Relaxed surfaces of TaCSc (P-3m1)

Miller indices refer to the conventional cell with roughly a = 3.2 Å, c = 10.2 Å. A slab's termination, or an adsorbate's site, needn't be the most stable one. Unless it was free, the lattice is the bulk crystal's, which may come from another functional.

A (0001) slab with F added as an adsorbate (C12FSc12Ta12, net moment 3.6 μB), relaxed in r2SCAN with the first 27 atoms held:
37
Lattice="0 5.5168 0 -4.7777 2.7584 0 0 0 32.879" pbc="T T F"
Sc -3.185 1.839 6.213
Sc 0 1.839 6.213
Sc -1.593 4.597 6.213
C 0 0 7.503
C -1.593 2.758 7.503
C -3.185 5.517 7.503
Ta -1.593 0.919 8.708
Ta -3.185 3.678 8.708
Ta 0 3.678 8.708
Ta -3.185 1.839 11.154
Ta 0 1.839 11.154
Ta -1.593 4.597 11.154
C 0 0 12.341
C -1.593 2.758 12.341
C -3.185 5.517 12.341
Sc -1.593 0.919 13.662
Sc -3.185 3.678 13.662
Sc 0 3.678 13.662
Sc -3.185 1.839 16.717
Sc 0 1.839 16.717
Sc -1.593 4.597 16.717
C 0 0 18.038
C -1.593 2.758 18.038
C -3.185 5.517 18.038
Ta -1.593 0.919 19.225
Ta -3.185 3.678 19.225
Ta 0 3.678 19.225
Ta -1.592 4.597 21.633
Ta -3.185 1.839 21.668
Ta 0 1.839 21.668
C -1.592 2.764 22.869
C -3.18 5.514 22.869
C -0.005 5.514 22.869
Sc -3.141 3.703 24.163
Sc -0.043 3.703 24.163
Sc -1.592 6.386 24.163
F -1.593 4.597 25.373
